Relaxed structures: Pm-3m LaPd3(100) on R-3c AlF3(11-20)

6 cells of LaPd3(100) on 3 of AlF3(11-20), with [010] along [1-100]; the film is strained by −0.6% and −0.7% in the plane and +0.7% along its normal. The learned potential PET-MAD placed the film on the substrate, for up to three pairs of terminations. DFT then relaxed up to 6 Å on each side of the interface, with the rest of the substrate held and the rest of the film rigid, and the same atoms of each slab alone.

The interface (48 Al, 144 F, 18 La and 54 Pd atoms), relaxed in r2SCAN+rVV10:
264
Lattice="-4.6015 6.9142 0 -10.3893 -6.9142 0 0 0 46.08" pbc="T T F"
F -12.157 -3.974 7.119
F -7.16 -3.974 7.119
F -6.764 2.94 7.119
F -13.379 0.502 7.297
F -8.382 0.502 7.297
F -3.385 0.502 7.297
F -12.561 -1.722 8.157
F -7.564 -1.722 8.157
F -7.168 5.192 8.157
Al -12.657 -3.473 8.597
Al -7.66 -3.473 8.597
Al -12.541 0.018 8.634
Al -7.545 0.018 8.634
Al -2.548 0.018 8.634
Al -7.265 3.441 8.597
F -12.345 1.727 9.24
F -7.348 1.727 9.24
F -2.352 1.727 9.24
F -9.208 -3.158 9.416
F -10.961 -0.304 9.419
F -5.964 -0.304 9.419
F -0.967 -0.304 9.419
F -8.813 3.756 9.416
F -3.816 3.756 9.416
F -11.62 -3.1 9.976
F -6.623 -3.1 9.976
F -13.529 -0.38 10.039
F -8.532 -0.38 10.039
F -3.535 -0.38 10.039
F -6.228 3.814 9.976
F -10.274 -5.192 10.479
F -9.879 1.722 10.479
F -4.882 1.722 10.479
Al -10.167 -3.469 10.938
Al -10.017 0.002 10.948
Al -5.02 0.002 10.948
Al -0.023 0.002 10.948
Al -9.772 3.445 10.938
Al -4.775 3.446 10.938
F -10.1 -1.735 11.412
F -5.103 -1.735 11.412
F -4.708 5.179 11.412
F -8.681 -3.794 11.88
F -11.506 0.338 11.88
F -6.509 0.338 11.88
F -1.513 0.338 11.88
F -8.286 3.12 11.88
F -3.289 3.12 11.88
F -11.195 -3.804 12.389
F -6.198 -3.804 12.389
F -13.999 0.34 12.409
F -9.002 0.34 12.409
F -4.005 0.34 12.409
F -5.803 3.111 12.389
F -12.591 -1.728 12.865
F -7.594 -1.728 12.865
F -2.597 -1.729 12.865
Al -7.693 -3.457 13.35
Al -12.492 0 13.35
Al -7.495 0 13.35
Al -2.498 0 13.35
Al -7.298 3.457 13.35
Al -2.301 3.457 13.35
F -7.792 -5.186 13.834
F -7.396 1.729 13.834
F -2.4 1.729 13.834
F -9.175 -3.108 14.306
F -11.011 -0.349 14.306
F -6.014 -0.349 14.306
F -1.017 -0.349 14.306
F -8.779 3.806 14.306
F -3.782 3.806 14.306
F -11.673 -3.108 14.791
F -6.676 -3.108 14.791
F -13.509 -0.349 14.791
F -8.512 -0.349 14.791
F -3.515 -0.349 14.791
F -6.281 3.806 14.791
F -10.29 -5.186 15.263
F -9.895 1.729 15.263
F -4.898 1.729 15.263
Al -10.192 -3.457 15.747
Al -5.195 -3.457 15.747
Al -9.994 0 15.747
Al -4.997 0 15.747
Al 0 0 15.747
Al -4.799 3.457 15.747
F -10.093 -1.728 16.232
F -5.096 -1.728 16.232
F -4.7 5.186 16.232
F -8.71 -3.806 16.704
F -11.476 0.349 16.704
F -6.479 0.349 16.704
F -1.482 0.349 16.704
F -8.314 3.108 16.704
F -3.317 3.108 16.704
F -11.208 -3.806 17.188
F -6.211 -3.806 17.188
F -13.974 0.349 17.188
F -8.977 0.349 17.188
F -3.98 0.349 17.188
F -5.816 3.108 17.188
F -12.591 -1.728 17.66
F -7.594 -1.728 17.66
F -2.597 -1.729 17.66
Al -7.693 -3.457 18.145
Al -12.492 0 18.145
Al -7.495 0 18.145
Al -2.498 0 18.145
Al -7.298 3.457 18.145
Al -2.301 3.457 18.145
F -7.792 -5.186 18.629
F -7.396 1.729 18.629
F -2.4 1.729 18.629
F -9.175 -3.108 19.101
F -11.011 -0.349 19.101
F -6.014 -0.349 19.101
F -1.017 -0.349 19.101
F -8.779 3.806 19.101
F -3.782 3.806 19.101
F -11.673 -3.108 19.586
F -6.676 -3.108 19.586
F -13.509 -0.349 19.586
F -8.512 -0.349 19.586
F -3.515 -0.349 19.586
F -6.281 3.806 19.586
F -10.29 -5.186 20.058
F -9.895 1.728 20.058
F -4.898 1.728 20.058
Al -10.192 -3.457 20.542
Al -5.195 -3.457 20.542
Al -9.994 0 20.542
Al -4.997 0 20.542
Al 0 0 20.542
Al -4.799 3.457 20.542
F -10.104 -1.728 21.035
F -5.087 -1.729 21.029
F -4.699 5.185 21.028
F -8.708 -3.811 21.489
F -1.52 0.349 21.483
F -11.485 0.367 21.482
F -6.48 0.352 21.491
F -8.304 3.092 21.482
F -3.276 3.111 21.481
F -11.17 -3.827 21.997
F -6.234 -3.785 22.001
F -13.997 0.346 21.997
F -8.956 0.317 22.004
F -4.024 0.371 22.001
F -5.794 3.114 21.996
F -12.558 -1.732 22.434
F -2.626 -1.722 22.44
F -7.601 -1.73 22.499
Al -12.512 -0.003 22.899
Al -7.278 3.461 22.9
Al -12.606 -3.461 22.964
Al -7.787 -3.454 22.984
Al -7.401 -0.008 22.985
Al -2.584 0.009 22.965
F -12.398 1.699 23.42
F -2.398 1.732 23.439
F -7.393 1.755 23.412
F -1.006 -0.421 23.724
F -3.796 3.877 23.724
F -11.053 -0.426 23.849
F -8.737 3.886 23.849
F -9.224 -3.111 23.94
F -5.961 -0.347 23.941
F -6.724 -3.148 24.423
F -13.482 -0.368 24.409
F -8.469 -0.316 24.422
F -6.309 3.837 24.41
F -11.664 -3.166 24.483
F -3.52 -0.292 24.487
F -9.899 1.728 24.588
F -10.204 -5.244 24.901
F -4.982 1.787 24.902
Al -10.004 0.008 25.131
Al -0.078 -0.04 25.135
Al -9.787 3.449 25.13
Al -4.724 3.498 25.135
Al -10.212 -3.571 25.731
Al -4.976 0.115 25.732
F -4.704 5.186 25.747
F -5.208 -1.824 25.876
F -9.981 -1.632 25.875
F -1.406 0.288 26.145
F -3.396 3.169 26.145
F -8.495 -3.899 26.165
F -6.693 0.442 26.166
F -10.848 0.55 26.514
F -8.945 2.908 26.515
La -8.175 -4.614 28.439
Pd -10.968 -3.966 28.405
Pd -4.222 0.509 28.405
La -7.016 1.157 28.439
La -4.66 -2.307 28.492
La -10.53 -1.15 28.491
La -1.335 0.031 28.502
La -3.467 3.426 28.502
Pd -13.391 -0.557 28.948
Pd -6.401 4.014 28.948
Pd -7.595 -1.729 28.997
Pd -9.896 1.728 29.082
Pd -2.401 1.729 30.598
Pd -9.975 -5.683 30.655
Pd -9.384 -2.923 30.671
Pd -12.169 -2.37 30.673
Pd -3.021 -1.087 30.673
Pd -5.807 -0.534 30.671
Pd -5.215 2.226 30.656
Pd -4.701 5.186 30.729
Pd -6.452 -3.439 30.763
Pd -8.738 -0.018 30.763
Pd -11.662 0.556 30.755
Pd -8.13 2.901 30.755
La -8.191 -4.609 32.81
Pd -11.071 -4.039 32.811
La -4.712 -2.295 32.816
Pd -7.595 -1.729 32.815
La -10.478 -1.162 32.816
Pd -13.366 -0.581 32.8
La -1.247 0.004 32.795
Pd -4.119 0.582 32.811
La -7 1.151 32.81
Pd -9.896 1.728 32.822
La -3.555 3.453 32.795
Pd -6.426 4.037 32.8
Pd -9.908 -5.763 34.874
Pd -6.445 -3.458 34.874
Pd -9.326 -2.88 34.873
Pd -12.209 -2.306 34.874
Pd -2.982 -1.153 34.874
Pd -5.863 -0.575 34.873
Pd -8.746 -0.001 34.874
Pd -11.627 0.577 34.873
Pd -2.4 1.729 34.873
Pd -5.283 2.304 34.874
Pd -8.164 2.882 34.873
Pd -4.701 5.186 34.873
Pd -11.058 -4.033 36.947
Pd -7.595 -1.728 36.947
Pd -13.359 -0.576 36.947
Pd -4.132 0.577 36.947
Pd -9.896 1.729 36.947
Pd -6.433 4.034 36.947
La -8.176 -4.609 37.045
La -4.713 -2.305 37.045
La -10.476 -1.152 37.045
La -1.25 0 37.045
La -7.013 1.152 37.045
La -3.55 3.457 37.045
Pd -9.91 -5.762 38.984
Pd -6.447 -3.457 38.984
Pd -9.326 -2.879 38.985
Pd -12.211 -2.305 38.984
Pd -2.984 -1.153 38.984
Pd -5.863 -0.574 38.985
Pd -8.747 0 38.984
Pd -11.627 0.578 38.985
Pd -2.4 1.73 38.985
Pd -5.284 2.304 38.984
Pd -8.164 2.883 38.985
Pd -4.701 5.187 38.985

The strained slab of Pm-3m LaPd3(100) alone (18 La and 54 Pd atoms), relaxed in r2SCAN+rVV10:
72
Lattice="-4.6015 6.9142 0 -10.3893 -6.9142 0 0 0 24" pbc="T T F"
La -8.178 -4.612 6.77
La -4.715 -2.307 6.77
La -10.479 -1.155 6.77
La -1.252 -0.002 6.77
La -7.016 1.15 6.77
La -3.553 3.455 6.77
Pd -11.059 -4.036 7.163
Pd -7.596 -1.731 7.163
Pd -13.36 -0.579 7.163
Pd -4.133 0.573 7.163
Pd -9.897 1.726 7.163
Pd -6.434 4.03 7.163
Pd -9.909 -5.765 8.987
Pd -6.446 -3.46 8.987
Pd -9.328 -2.883 8.976
Pd -12.21 -2.308 8.987
Pd -2.983 -1.155 8.987
Pd -5.865 -0.579 8.976
Pd -8.747 -0.003 8.987
Pd -11.629 0.574 8.976
Pd -2.402 1.726 8.976
Pd -5.284 2.302 8.987
Pd -8.165 2.878 8.976
Pd -4.702 5.183 8.976
La -8.178 -4.612 11.095
Pd -11.06 -4.036 11.085
La -4.715 -2.307 11.095
Pd -7.597 -1.731 11.085
La -10.479 -1.155 11.095
Pd -13.361 -0.579 11.085
La -1.252 -0.002 11.095
Pd -4.134 0.574 11.085
La -7.016 1.15 11.095
Pd -9.897 1.726 11.085
La -3.553 3.455 11.095
Pd -6.434 4.031 11.085
Pd -9.91 -5.765 13.16
Pd -6.447 -3.46 13.16
Pd -9.328 -2.882 13.159
Pd -12.211 -2.308 13.16
Pd -2.984 -1.155 13.16
Pd -5.865 -0.577 13.159
Pd -8.748 -0.003 13.16
Pd -11.629 0.575 13.159
Pd -2.402 1.728 13.159
Pd -5.285 2.302 13.16
Pd -8.166 2.88 13.159
Pd -4.703 5.185 13.159
Pd -11.06 -4.035 15.233
Pd -7.597 -1.73 15.233
Pd -13.361 -0.578 15.233
Pd -4.134 0.575 15.233
Pd -9.898 1.727 15.233
Pd -6.435 4.032 15.233
La -8.178 -4.611 15.331
La -4.715 -2.307 15.331
La -10.478 -1.154 15.331
La -1.252 -0.002 15.331
La -7.015 1.151 15.331
La -3.552 3.455 15.331
Pd -9.912 -5.764 17.271
Pd -6.449 -3.459 17.271
Pd -9.328 -2.881 17.271
Pd -12.213 -2.307 17.271
Pd -2.986 -1.154 17.271
Pd -5.865 -0.576 17.271
Pd -8.749 -0.002 17.271
Pd -11.629 0.576 17.271
Pd -2.402 1.729 17.271
Pd -5.286 2.303 17.271
Pd -8.166 2.881 17.271
Pd -4.703 5.186 17.271

The interface (48 Al, 144 F, 18 La and 54 Pd atoms), relaxed in r2SCAN+rVV10:
264
Lattice="-4.6015 6.9142 0 -10.3893 -6.9142 0 0 0 46.08" pbc="T T F"
F -12.157 -3.974 6.862
F -7.16 -3.974 6.862
F -6.764 2.94 6.862
F -13.379 0.502 7.04
F -8.382 0.502 7.04
F -3.385 0.502 7.04
F -12.561 -1.722 7.9
F -7.564 -1.722 7.9
F -7.168 5.192 7.9
Al -12.657 -3.473 8.34
Al -7.66 -3.473 8.34
Al -7.265 3.441 8.34
Al -12.541 0.018 8.376
Al -7.545 0.018 8.376
Al -2.548 0.018 8.376
F -12.345 1.727 8.982
F -7.348 1.727 8.982
F -2.352 1.727 8.982
F -9.208 -3.158 9.159
F -10.961 -0.304 9.161
F -5.964 -0.304 9.161
F -0.967 -0.304 9.161
F -8.813 3.756 9.159
F -3.816 3.756 9.159
F -11.62 -3.1 9.719
F -6.623 -3.1 9.719
F -6.228 3.814 9.719
F -13.529 -0.38 9.782
F -8.532 -0.38 9.782
F -3.535 -0.38 9.782
F -10.274 -5.192 10.221
F -9.879 1.722 10.221
F -4.882 1.722 10.221
Al -10.167 -3.469 10.681
Al -10.017 0.002 10.691
Al -5.02 0.002 10.691
Al -0.023 0.002 10.691
Al -9.772 3.445 10.681
Al -4.775 3.446 10.681
F -10.1 -1.735 11.155
F -5.103 -1.735 11.155
F -4.708 5.179 11.155
F -8.681 -3.794 11.623
F -11.506 0.338 11.623
F -6.509 0.338 11.623
F -1.513 0.338 11.623
F -8.286 3.12 11.623
F -3.289 3.12 11.623
F -11.195 -3.804 12.131
F -6.198 -3.804 12.131
F -5.803 3.111 12.131
F -13.999 0.34 12.152
F -9.002 0.34 12.152
F -4.005 0.34 12.152
F -12.591 -1.728 12.608
F -7.594 -1.728 12.608
F -2.597 -1.729 12.608
Al -7.693 -3.457 13.092
Al -12.492 0 13.092
Al -7.495 0 13.092
Al -2.498 0 13.092
Al -7.298 3.457 13.092
Al -2.301 3.457 13.092
F -7.792 -5.186 13.577
F -7.396 1.729 13.577
F -2.4 1.729 13.577
F -9.175 -3.108 14.049
F -11.011 -0.349 14.049
F -6.014 -0.349 14.049
F -1.017 -0.349 14.049
F -8.779 3.806 14.049
F -3.782 3.806 14.049
F -11.673 -3.108 14.533
F -6.676 -3.108 14.533
F -13.509 -0.349 14.533
F -8.512 -0.349 14.533
F -3.515 -0.349 14.533
F -6.281 3.806 14.533
F -10.29 -5.186 15.005
F -9.895 1.729 15.005
F -4.898 1.729 15.005
Al -10.192 -3.457 15.49
Al -5.195 -3.457 15.49
Al -9.994 0 15.49
Al -4.997 0 15.49
Al 0 0 15.49
Al -4.799 3.457 15.49
F -10.093 -1.728 15.974
F -5.096 -1.728 15.974
F -4.7 5.186 15.974
F -8.71 -3.806 16.446
F -11.476 0.349 16.446
F -6.479 0.349 16.446
F -1.482 0.349 16.446
F -8.314 3.108 16.446
F -3.317 3.108 16.446
F -11.208 -3.806 16.931
F -6.211 -3.806 16.931
F -13.974 0.349 16.931
F -8.977 0.349 16.931
F -3.98 0.349 16.931
F -5.816 3.108 16.931
F -12.591 -1.728 17.403
F -7.594 -1.728 17.403
F -2.597 -1.729 17.403
Al -7.693 -3.457 17.887
Al -12.492 0 17.887
Al -7.495 0 17.887
Al -2.498 0 17.887
Al -7.298 3.457 17.887
Al -2.301 3.457 17.887
F -7.792 -5.186 18.372
F -7.396 1.729 18.372
F -2.4 1.729 18.372
F -9.175 -3.108 18.844
F -11.011 -0.349 18.844
F -6.014 -0.349 18.844
F -1.017 -0.349 18.844
F -8.779 3.806 18.844
F -3.782 3.806 18.844
F -11.673 -3.108 19.328
F -6.676 -3.108 19.328
F -13.509 -0.349 19.328
F -8.512 -0.349 19.328
F -3.515 -0.349 19.328
F -6.281 3.806 19.328
F -10.29 -5.186 19.8
F -9.895 1.728 19.8
F -4.898 1.728 19.8
Al -10.192 -3.457 20.285
Al -5.195 -3.457 20.285
Al -9.994 0 20.285
Al -4.997 0 20.285
Al 0 0 20.285
Al -4.799 3.457 20.285
F -10.092 -1.729 20.767
F -5.097 -1.728 20.77
F -4.703 5.185 20.766
F -8.689 -3.806 21.229
F -6.5 0.344 21.23
F -1.496 0.345 21.241
F -11.497 0.353 21.223
F -8.293 3.118 21.233
F -3.295 3.113 21.227
F -11.179 -3.801 21.753
F -6.186 -3.793 21.753
F -13.999 0.338 21.753
F -9.003 0.339 21.753
F -4.009 0.343 21.753
F -5.788 3.121 21.756
F -12.586 -1.729 22.206
F -7.592 -1.73 22.217
F -2.595 -1.726 22.225
Al -12.666 -3.46 22.687
Al -7.672 -3.463 22.69
Al -12.507 0.004 22.682
Al -7.518 0.005 22.692
Al -2.526 0.009 22.695
Al -7.275 3.453 22.693
F -12.391 1.725 23.15
F -7.394 1.73 23.154
F -2.408 1.732 23.156
F -9.155 -3.073 23.596
F -11.022 -0.391 23.582
F -6.03 -0.383 23.59
F -1.045 -0.39 23.603
F -8.756 3.842 23.604
F -3.774 3.854 23.568
F -11.707 -3.154 24.214
F -6.71 -3.158 24.216
F -13.467 -0.308 24.206
F -8.479 -0.299 24.217
F -3.486 -0.295 24.223
F -6.307 3.764 24.213
F -10.291 -5.189 24.385
F -9.893 1.728 24.438
F -4.906 1.734 24.421
Al -10.132 -3.474 25.005
Al -10.063 0.001 25.009
Al -5.068 0.012 25.01
Al -0.045 0.01 24.992
Al -9.736 3.453 25.013
Al -4.723 3.455 24.995
F -10.09 -1.738 25.501
F -5.106 -1.721 25.504
F -4.698 5.189 25.503
F -9.154 -4.006 26.236
F -11.086 0.493 26.219
F -6.095 0.53 26.208
F -3.653 2.943 26.16
F -0.972 0.55 26.26
F -8.762 2.96 26.263
Pd -8.041 -4.801 28.578
Pd -10.969 -4.206 28.585
Pd -4.571 -2.49 28.581
Pd -7.475 -1.967 28.572
Pd -10.357 -1.364 28.582
Pd -13.263 -0.775 28.579
Pd -1.248 -0.285 28.579
Pd -4.049 0.373 28.582
Pd -6.991 0.872 28.571
Pd -9.798 1.51 28.594
Pd -3.394 3.28 28.585
Pd -6.302 3.762 28.572
La -9.216 -3.092 30.529
La -5.768 -0.791 30.53
La -11.523 0.354 30.529
La -2.295 1.511 30.528
La -8.061 2.671 30.523
La -4.597 4.97 30.529
Pd -9.809 -5.979 30.625
Pd -6.337 -3.675 30.645
Pd -12.109 -2.526 30.646
Pd -2.874 -1.365 30.649
Pd -5.177 2.09 30.642
Pd -8.642 -0.209 30.652
Pd -8.075 -4.828 32.696
Pd -10.954 -4.251 32.703
Pd -4.608 -2.519 32.694
Pd -7.492 -1.945 32.709
Pd -10.375 -1.369 32.696
Pd -13.257 -0.792 32.704
Pd -1.144 -0.214 32.694
Pd -4.028 0.361 32.705
Pd -6.909 0.941 32.697
Pd -9.793 1.515 32.707
Pd -3.448 3.24 32.696
Pd -6.33 3.819 32.705
Pd -9.804 -5.977 34.773
Pd -6.341 -3.672 34.773
La -9.224 -3.097 34.758
Pd -12.105 -2.52 34.773
Pd -2.878 -1.368 34.773
La -5.761 -0.792 34.758
Pd -8.642 -0.215 34.773
La -11.525 0.36 34.758
La -2.298 1.513 34.758
Pd -5.179 2.089 34.773
La -8.062 2.665 34.758
La -4.599 4.97 34.758
Pd -8.068 -4.822 36.9
Pd -10.951 -4.249 36.899
Pd -4.605 -2.517 36.9
Pd -7.488 -1.945 36.899
Pd -10.369 -1.365 36.9
Pd -13.252 -0.792 36.899
Pd -1.142 -0.212 36.9
Pd -4.025 0.36 36.899
Pd -6.905 0.94 36.9
Pd -9.788 1.513 36.899
Pd -3.442 3.245 36.9
Pd -6.325 3.817 36.899
Pd -9.797 -5.978 38.735
Pd -6.334 -3.673 38.735
Pd -12.098 -2.521 38.735
Pd -2.871 -1.368 38.735
Pd -8.635 -0.216 38.735
Pd -5.172 2.089 38.735
La -9.22 -3.096 39.125
La -5.757 -0.791 39.125
La -11.521 0.361 39.125
La -2.294 1.514 39.125
La -8.058 2.666 39.125
La -4.595 4.971 39.125

The strained slab of Pm-3m LaPd3(100) alone (18 La and 54 Pd atoms), relaxed in r2SCAN+rVV10:
72
Lattice="-4.6015 6.9142 0 -10.3893 -6.9142 0 0 0 24" pbc="T T F"
Pd -8.068 -4.818 6.728
Pd -10.953 -4.245 6.727
Pd -4.606 -2.513 6.729
Pd -7.49 -1.94 6.73
Pd -10.368 -1.362 6.728
Pd -13.255 -0.789 6.728
Pd -1.14 -0.212 6.727
Pd -4.03 0.365 6.729
Pd -6.907 0.942 6.728
Pd -9.791 1.518 6.728
Pd -3.444 3.249 6.727
Pd -6.328 3.822 6.729
La -9.22 -3.094 8.668
La -5.758 -0.79 8.668
La -11.521 0.363 8.664
La -2.294 1.514 8.662
La -8.057 2.668 8.666
La -4.594 4.973 8.67
Pd -9.802 -5.973 8.768
Pd -6.338 -3.67 8.769
Pd -12.101 -2.517 8.767
Pd -2.876 -1.364 8.769
Pd -8.64 -0.211 8.768
Pd -5.176 2.092 8.769
Pd -8.068 -4.821 10.839
Pd -10.951 -4.246 10.838
Pd -4.605 -2.516 10.841
Pd -7.489 -1.942 10.84
Pd -10.369 -1.363 10.84
Pd -13.252 -0.788 10.839
Pd -1.142 -0.211 10.841
Pd -4.026 0.364 10.839
Pd -6.906 0.942 10.841
Pd -9.79 1.516 10.839
Pd -3.442 3.246 10.84
Pd -6.326 3.82 10.84
Pd -9.801 -5.974 12.92
Pd -6.338 -3.669 12.92
La -9.221 -3.094 12.905
Pd -12.101 -2.517 12.92
Pd -2.874 -1.365 12.92
La -5.758 -0.789 12.905
Pd -8.638 -0.212 12.92
La -11.521 0.363 12.905
La -2.295 1.516 12.905
Pd -5.175 2.092 12.92
La -8.058 2.668 12.905
La -4.595 4.973 12.905
Pd -8.064 -4.819 15.047
Pd -10.947 -4.246 15.047
Pd -4.601 -2.514 15.047
Pd -7.484 -1.942 15.047
Pd -10.365 -1.362 15.047
Pd -13.248 -0.789 15.047
Pd -1.138 -0.209 15.047
Pd -4.021 0.363 15.047
Pd -6.902 0.943 15.047
Pd -9.785 1.516 15.047
Pd -3.439 3.248 15.047
Pd -6.322 3.82 15.047
Pd -9.794 -5.975 16.883
Pd -6.331 -3.67 16.883
Pd -12.095 -2.518 16.883
Pd -2.868 -1.365 16.883
Pd -8.631 -0.213 16.883
Pd -5.168 2.092 16.883
La -9.216 -3.093 17.273
La -5.753 -0.788 17.273
La -11.517 0.364 17.273
La -2.29 1.517 17.273
La -8.054 2.669 17.273
La -4.591 4.974 17.273
